Relaxed surfaces of AlGaNi2 (Fm-3m)

Miller indices refer to the conventional cell with roughly a = 5.7 Å. A slab's termination, or an adsorbate's site, needn't be the most stable one. Unless it was free, the lattice is the bulk crystal's, which may come from another functional.

A (110) slab (5 Al, 5 Ga and 10 Ni atoms), relaxed in RPBE:
20
Lattice="4.1417 0 0 0 5.8572 0 0 0 22.2633" pbc="T T F"
Ga 0 2.929 6.82
Al 0 0 6.935
Ni 2.071 1.477 7.077
Ni 2.071 4.38 7.077
Ga 2.071 0 9.044
Al 2.071 2.929 9.049
Ni 0 1.47 9.097
Ni 0 4.387 9.097
Al 0 0 11.132
Ni 2.071 1.459 11.132
Ga 0 2.929 11.132
Ni 2.071 4.398 11.132
Ga 2.071 0 13.22
Ni 0 1.47 13.166
Al 2.071 2.929 13.215
Ni 0 4.387 13.166
Ni 2.071 1.477 15.186
Ni 2.071 4.38 15.186
Al 0 0 15.329
Ga 0 2.929 15.444

A (110) slab with H added as an adsorbate (10 Al, 10 Ga, 1 H and 20 Ni atoms), relaxed in RPBE with the first 24 atoms held:
41
Lattice="4.1417 5.8572 0 -4.1417 5.8572 0 0 0 22.2633" pbc="T T F"
Ga 0 2.929 5.57
Ga 0 8.786 5.57
Al 0 0 5.685
Al 0 5.857 5.685
Ni -2.071 4.38 5.827
Ni 2.071 4.38 5.827
Ni -2.071 7.335 5.827
Ni 2.071 7.335 5.827
Ni 0 1.47 7.847
Al -2.071 2.929 7.799
Al 2.071 2.929 7.799
Ni 0 4.387 7.847
Ga -2.071 5.857 7.794
Ga 2.071 5.857 7.794
Ni 0 7.327 7.847
Ni 0 10.245 7.847
Al 0 0 9.882
Ga 0 2.929 9.882
Ni -2.071 4.398 9.882
Ni 2.071 4.398 9.882
Al 0 5.857 9.882
Ni -2.071 7.317 9.882
Ni 2.071 7.317 9.882
Ga 0 8.786 9.882
Ni 0.007 1.464 11.937
Ni 0.007 4.387 11.941
Ga 2.075 5.857 11.931
Ni 0.007 7.328 11.941
Ni 0.007 10.25 11.937
Al 2.077 2.949 11.983
Ga -2.062 5.857 11.976
Al 2.077 8.766 11.983
Ni -2.074 4.326 13.949
Ni -2.074 7.388 13.949
Ni 2.062 4.481 13.984
Ni 2.062 7.234 13.984
Al -4.055 5.857 14.055
Al -0.083 5.857 14.063
Ga 0.002 2.933 14.21
Ga 0.002 8.781 14.21
H 2.435 5.857 14.926

A (110) slab with CH3 added as an adsorbate (10 Al, 1 C, 10 Ga, 3 H and 20 Ni atoms), relaxed in RPBE with the first 24 atoms held:
44
Lattice="4.1417 5.8572 0 -4.1417 5.8572 0 0 0 22.2633" pbc="T T F"
Ga 0 2.929 5.57
Ga 0 8.786 5.57
Al 0 0 5.685
Al 0 5.857 5.685
Ni -2.071 4.38 5.827
Ni 2.071 4.38 5.827
Ni -2.071 7.335 5.827
Ni 2.071 7.335 5.827
Ni 0 1.47 7.847
Al -2.071 2.929 7.799
Al 2.071 2.929 7.799
Ni 0 4.387 7.847
Ga -2.071 5.857 7.794
Ga 2.071 5.857 7.794
Ni 0 7.327 7.847
Ni 0 10.245 7.847
Al 0 0 9.882
Ga 0 2.929 9.882
Ni -2.071 4.398 9.882
Ni 2.071 4.398 9.882
Al 0 5.857 9.882
Ni -2.071 7.317 9.882
Ni 2.071 7.317 9.882
Ga 0 8.786 9.882
Al -2.069 2.929 11.922
Ni 0.003 4.372 11.877
Ni 0.003 7.343 11.877
Al -2.069 8.785 11.922
Ni 0.002 1.415 12.029
Ga -2.058 5.857 11.971
Ga 2.062 5.857 11.973
Ni 0.002 10.299 12.029
Ni -2.055 4.342 13.883
Ni 2.059 4.338 13.882
Ni -2.055 7.372 13.883
Ni 2.059 7.377 13.882
Al 0.002 5.857 14.023
Ga 0 2.957 14.159
Ga 0 8.757 14.159
Al -4.139 5.857 14.457
C 4.14 5.857 16.494
H 0.517 0.892 16.873
H 3.109 5.857 16.874
H 0.517 10.822 16.873

A (110) slab with CH3 added as an adsorbate (10 Al, 1 C, 10 Ga, 3 H and 20 Ni atoms), relaxed in RPBE with the first 24 atoms held:
44
Lattice="4.1417 5.8572 0 -4.1417 5.8572 0 0 0 22.2633" pbc="T T F"
Ga 0 2.929 5.57
Ga 0 8.786 5.57
Al 0 0 5.685
Al 0 5.857 5.685
Ni -2.071 4.38 5.827
Ni 2.071 4.38 5.827
Ni -2.071 7.335 5.827
Ni 2.071 7.335 5.827
Ni 0 1.47 7.847
Al -2.071 2.929 7.799
Al 2.071 2.929 7.799
Ni 0 4.387 7.847
Ga -2.071 5.857 7.794
Ga 2.071 5.857 7.794
Ni 0 7.327 7.847
Ni 0 10.245 7.847
Al 0 0 9.882
Ga 0 2.929 9.882
Ni -2.071 4.398 9.882
Ni 2.071 4.398 9.882
Al 0 5.857 9.882
Ni -2.071 7.317 9.882
Ni 2.071 7.317 9.882
Ga 0 8.786 9.882
Ni 0.035 4.395 11.876
Ni 0.072 7.341 11.927
Al -2.026 8.775 11.907
Ni 0.048 1.441 11.987
Al -2.024 2.906 12.002
Ga -2.019 5.863 11.954
Ga 2.121 5.869 11.987
Ni 0.044 10.271 11.982
Ni 2.111 4.294 13.854
Ni -2.033 4.413 13.926
Ni -2 7.37 13.896
Al 0.012 5.847 14.02
Ga 0.056 2.989 14.093
Ni 2.142 7.281 14.054
Al -4.043 5.879 14.229
Ga 0.076 8.775 14.176
C 3.18 6.316 15.997
H 2.308 6.995 16.12
H 2.889 5.358 16.447
H -0.151 0.914 16.589

A (110) slab with CH3 added as an adsorbate (10 Al, 1 C, 10 Ga, 3 H and 20 Ni atoms), relaxed in RPBE with the first 24 atoms held:
44
Lattice="4.1417 5.8572 0 -4.1417 5.8572 0 0 0 22.2633" pbc="T T F"
Ga 0 2.929 5.57
Ga 0 8.786 5.57
Al 0 0 5.685
Al 0 5.857 5.685
Ni -2.071 4.38 5.827
Ni 2.071 4.38 5.827
Ni -2.071 7.335 5.827
Ni 2.071 7.335 5.827
Ni 0 1.47 7.847
Al -2.071 2.929 7.799
Al 2.071 2.929 7.799
Ni 0 4.387 7.847
Ga -2.071 5.857 7.794
Ga 2.071 5.857 7.794
Ni 0 7.327 7.847
Ni 0 10.245 7.847
Al 0 0 9.882
Ga 0 2.929 9.882
Ni -2.071 4.398 9.882
Ni 2.071 4.398 9.882
Al 0 5.857 9.882
Ni -2.071 7.317 9.882
Ni 2.071 7.317 9.882
Ga 0 8.786 9.882
Ni -0.048 1.472 11.927
Ni -0.048 10.242 11.927
Al 2.026 2.962 11.984
Ni -0.051 4.4 11.952
Ga -2.117 5.857 11.957
Ga 2.024 5.857 11.953
Ni -0.051 7.314 11.952
Al 2.026 8.752 11.984
Ni -2.096 4.344 13.926
Ni -2.096 7.371 13.926
Ni 2.041 4.472 14.006
Al -4.079 5.857 14.009
Ni 2.041 7.242 14.006
Al -0.109 5.857 14.093
Ga -0.048 2.897 14.151
Ga -0.048 8.818 14.151
C 1.321 5.857 15.766
H 1.872 4.966 16.121
H 1.872 6.748 16.121
H 0.37 5.857 16.334

A (110) slab (10 Al, 10 Ga and 20 Ni atoms), relaxed in RPBE with the first 24 atoms held:
40
Lattice="4.1417 5.8572 0 -4.1417 5.8572 0 0 0 22.2633" pbc="T T F"
Ga 0 2.929 5.57
Ga 0 8.786 5.57
Al 0 0 5.685
Al 0 5.857 5.685
Ni -2.071 4.38 5.827
Ni 2.071 4.38 5.827
Ni -2.071 7.335 5.827
Ni 2.071 7.335 5.827
Ni 0 1.47 7.847
Al -2.071 2.929 7.799
Al 2.071 2.929 7.799
Ni 0 4.387 7.847
Ga -2.071 5.857 7.794
Ga 2.071 5.857 7.794
Ni 0 7.327 7.847
Ni 0 10.245 7.847
Al 0 0 9.882
Ga 0 2.929 9.882
Ni -2.071 4.398 9.882
Ni 2.071 4.398 9.882
Al 0 5.857 9.882
Ni -2.071 7.317 9.882
Ni 2.071 7.317 9.882
Ga 0 8.786 9.882
Ni 0 1.471 11.921
Ni 0 4.383 11.922
Ni 0 7.331 11.922
Ni 0 10.243 11.921
Al -2.071 2.929 11.971
Al 2.071 2.929 11.971
Ga -2.07 5.857 11.976
Ga 2.07 5.857 11.976
Ni -2.071 4.38 13.944
Ni 2.07 4.38 13.944
Ni -2.071 7.334 13.944
Ni 2.07 7.335 13.944
Al 0 0 14.093
Al 0 5.857 14.094
Ga 0 2.927 14.219
Ga 0 8.787 14.219
